Relaxed structures: Cmcm CrB(010) on Fm-3m Cu(100)

4 cells of CrB(010) on 5 of Cu(100), with [100] along [01-3]; the film is strained by −2.6% and −2.9% in the plane and +1.6% along its normal. The learned potential PET-MAD placed the film on the substrate, for up to three pairs of terminations. DFT then relaxed up to 6 Å on each side of the interface, with the rest of the substrate held and the rest of the film rigid, and the same atoms of each slab alone.

The interface (24 B, 24 Cr and 35 Cu atoms), relaxed in r2SCAN+rVV10:
83
Lattice="2.5239 5.0479 0 -5.0479 2.5239 0 0 0 35.84" pbc="T T F"
Cu -2.524 2.523 6.522
Cu 0 2.523 6.522
Cu -2.524 5.047 6.522
Cu 0 5.047 6.522
Cu -2.524 7.57 6.522
Cu -1.263 1.261 8.24
Cu -3.787 3.784 8.24
Cu -1.263 3.784 8.24
Cu 1.261 3.784 8.24
Cu -1.263 6.308 8.24
Cu 0.001 0.001 10.018
Cu -2.523 2.525 10.018
Cu 0.001 2.525 10.018
Cu -2.523 5.049 10.018
Cu 0.001 5.049 10.018
Cu -1.262 1.262 11.772
Cu -3.786 3.786 11.772
Cu -1.262 3.786 11.772
Cu 1.262 3.786 11.772
Cu -1.262 6.31 11.772
Cu -2.515 2.526 13.545
Cu -0.008 2.523 13.545
Cu 0.001 5.048 13.538
Cu -2.524 5.057 13.546
Cu -2.523 7.563 13.546
Cu -1.262 1.243 15.326
Cu -3.785 3.786 15.288
Cu -1.26 3.806 15.327
Cu 1.241 3.785 15.326
Cu -1.24 6.311 15.325
Cu -0.058 2.384 17.132
Cu -4.912 2.463 17.126
Cu -2.463 2.665 17.132
Cu 0.001 5.05 17.116
Cu -2.657 5.108 17.127
B -3.783 3.785 18.588
B -1.259 2.523 18.879
B -2.521 6.309 18.872
B 0.003 5.047 19.087
Cr -0.636 0.651 19.416
Cr -3.173 1.884 19.415
Cr 0.656 3.162 19.415
Cr -1.881 4.396 19.415
Cr -3.783 3.785 20.981
Cr -2.521 6.309 21.047
Cr -1.258 2.523 21.051
Cr 0.003 5.047 21.117
B -0.626 0.633 21.691
B -3.152 1.894 21.69
B 0.635 3.153 21.69
B -1.891 4.413 21.69
B -1.887 1.267 22.731
B -4.412 2.527 22.706
B -0.63 3.78 22.731
B -3.153 5.044 22.706
Cr 0.011 1.889 23.356
Cr -2.528 3.158 23.356
Cr 1.273 4.413 23.368
Cr -1.265 5.681 23.367
Cr -1.889 1.261 25
Cr -4.413 2.523 25
Cr -0.627 3.785 25
Cr -3.151 5.047 25
B 0.004 1.892 25.635
B -2.52 3.154 25.635
B 1.266 4.416 25.635
B -1.258 5.678 25.635
B -1.258 2.523 26.688
B -3.782 3.785 26.688
B 0.004 5.047 26.688
B -2.52 6.309 26.688
Cr -0.628 0.63 27.277
Cr -3.152 1.892 27.277
Cr 0.634 3.154 27.277
Cr -1.89 4.416 27.277
Cr -1.256 2.523 28.967
Cr -3.78 3.785 28.967
Cr 0.006 5.047 28.967
Cr -2.518 6.309 28.967
B -0.625 0.63 29.397
B -3.149 1.892 29.397
B 0.637 3.154 29.397
B -1.887 4.415 29.397

The strained slab of Cmcm CrB(010) alone (24 B and 24 Cr atoms), relaxed in r2SCAN+rVV10:
48
Lattice="2.5239 5.0479 0 -5.0479 2.5239 0 0 0 24" pbc="T T F"
B -1.257 2.525 6.727
B -3.781 3.787 6.727
B 0.005 5.048 6.727
B -2.519 6.31 6.727
Cr -0.626 0.632 7.204
Cr -3.15 1.894 7.204
Cr 0.636 3.156 7.204
Cr -1.888 4.418 7.204
Cr -1.257 2.525 8.869
Cr -3.781 3.786 8.869
Cr 0.005 5.048 8.869
Cr -2.519 6.31 8.869
B -0.626 0.632 9.502
B -3.15 1.894 9.502
B 0.636 3.155 9.502
B -1.888 4.418 9.502
B -1.888 1.263 10.533
B -4.412 2.525 10.534
B -0.626 3.786 10.533
B -3.15 5.048 10.534
Cr 0.005 1.893 11.176
Cr -2.519 3.155 11.176
Cr 1.267 4.418 11.176
Cr -1.257 5.679 11.176
Cr -1.888 1.263 12.814
Cr -4.412 2.525 12.814
Cr -0.626 3.787 12.814
Cr -3.15 5.049 12.814
B 0.005 1.894 13.449
B -2.519 3.156 13.449
B 1.267 4.418 13.449
B -1.257 5.679 13.449
B -1.257 2.524 14.502
B -3.781 3.786 14.502
B 0.005 5.048 14.502
B -2.519 6.31 14.502
Cr -0.626 0.631 15.091
Cr -3.15 1.893 15.091
Cr 0.635 3.155 15.091
Cr -1.888 4.417 15.091
Cr -1.255 2.524 16.782
Cr -3.779 3.787 16.782
Cr 0.007 5.048 16.782
Cr -2.517 6.31 16.782
B -0.624 0.631 17.211
B -3.148 1.893 17.211
B 0.638 3.155 17.211
B -1.886 4.417 17.211

The interface (24 B, 24 Cr and 35 Cu atoms), relaxed in r2SCAN+rVV10:
83
Lattice="2.5239 5.0479 0 -5.0479 2.5239 0 0 0 35.84" pbc="T T F"
Cu -2.524 2.523 6.646
Cu 0 2.523 6.646
Cu -2.524 5.047 6.646
Cu 0 5.047 6.646
Cu -2.524 7.57 6.646
Cu -1.263 1.261 8.364
Cu -3.787 3.784 8.364
Cu -1.263 3.784 8.364
Cu 1.261 3.784 8.364
Cu -1.263 6.308 8.364
Cu 0.001 0.001 10.142
Cu -2.523 2.525 10.142
Cu 0.001 2.525 10.142
Cu -2.523 5.049 10.142
Cu 0.001 5.049 10.142
Cu -1.262 1.262 11.896
Cu -3.786 3.786 11.896
Cu -1.262 3.786 11.896
Cu 1.262 3.786 11.896
Cu -1.262 6.31 11.896
Cu -0.033 2.526 13.662
Cu -2.524 2.557 13.664
Cu -2.492 5.046 13.666
Cu -0.004 5.015 13.663
Cu -2.524 7.569 13.707
Cu -1.341 1.301 15.387
Cu 1.216 3.705 15.392
Cu -3.75 3.865 15.395
Cu -1.181 6.269 15.399
Cu -1.268 3.783 15.664
Cu 2.515 5.045 16.788
Cu -0.579 2.13 17.524
Cu -2.92 3.078 17.521
Cu 0.373 4.484 17.52
Cu -1.978 5.43 17.52
Cr 1.246 2.519 19.229
Cr 2.509 5.043 19.204
Cr -0.016 6.305 19.227
Cr -1.277 3.782 19.274
B -0.649 1.881 19.781
B -3.175 3.147 19.781
B 0.621 4.415 19.781
B -1.906 5.681 19.781
B 0.614 1.256 20.808
B -1.912 2.512 20.824
B 1.879 3.783 20.808
B -0.643 5.051 20.825
Cr -0.012 3.149 21.494
Cr -2.543 4.413 21.494
Cr 1.25 5.672 21.491
Cr -1.281 6.938 21.49
Cr 0.615 1.258 23.105
Cr -1.909 2.519 23.107
Cr 1.878 3.78 23.105
Cr -0.646 5.043 23.107
B -0.016 3.15 23.758
B -2.54 4.412 23.758
B 1.246 5.674 23.758
B -1.278 6.936 23.758
B 1.246 2.519 24.781
B -1.278 3.781 24.781
B 2.508 5.043 24.781
B -0.016 6.305 24.781
Cr -0.647 1.889 25.424
Cr -3.171 3.151 25.424
Cr 0.615 4.413 25.424
Cr -1.909 5.675 25.424
Cr 1.246 2.52 27.032
Cr -1.278 3.782 27.032
Cr 2.508 5.044 27.032
Cr -0.016 6.306 27.032
B -0.647 1.888 27.708
B -3.171 3.15 27.708
B 0.615 4.412 27.708
B -1.909 5.674 27.708
B 0.615 1.256 28.798
B -1.909 2.518 28.798
B 1.877 3.78 28.798
B -0.647 5.042 28.798
Cr -0.017 3.15 29.257
Cr -2.541 4.412 29.257
Cr 1.245 5.674 29.257
Cr -1.279 6.936 29.257

The strained slab of Cmcm CrB(010) alone (24 B and 24 Cr atoms), relaxed in r2SCAN+rVV10:
48
Lattice="2.5239 5.0479 0 -5.0479 2.5239 0 0 0 23.04" pbc="T T F"
Cr 1.242 2.518 6.524
Cr -1.282 3.78 6.524
Cr 2.504 5.042 6.524
Cr -0.019 6.304 6.524
B -0.651 1.887 6.995
B -3.175 3.149 6.996
B 0.611 4.411 6.996
B -1.913 5.673 6.996
B 0.611 1.256 8.053
B -1.913 2.518 8.053
B 1.873 3.78 8.053
B -0.651 5.042 8.053
Cr -0.02 3.149 8.746
Cr -2.544 4.411 8.746
Cr 1.242 5.673 8.746
Cr -1.282 6.935 8.746
Cr 0.611 1.256 10.355
Cr -1.913 2.518 10.355
Cr 1.873 3.78 10.355
Cr -0.651 5.042 10.355
B -0.02 3.149 11.009
B -2.544 4.411 11.009
B 1.242 5.673 11.009
B -1.282 6.935 11.009
B 1.242 2.518 12.033
B -1.282 3.78 12.033
B 2.504 5.042 12.033
B -0.02 6.304 12.033
Cr -0.651 1.887 12.675
Cr -3.175 3.149 12.675
Cr 0.611 4.411 12.675
Cr -1.913 5.673 12.675
Cr 1.242 2.519 14.284
Cr -1.282 3.781 14.284
Cr 2.504 5.043 14.284
Cr -0.02 6.305 14.284
B -0.651 1.887 14.96
B -3.175 3.149 14.96
B 0.611 4.411 14.96
B -1.913 5.673 14.96
B 0.611 1.255 16.049
B -1.913 2.517 16.049
B 1.873 3.779 16.049
B -0.651 5.041 16.049
Cr -0.021 3.149 16.508
Cr -2.545 4.411 16.508
Cr 1.241 5.673 16.508
Cr -1.283 6.935 16.508
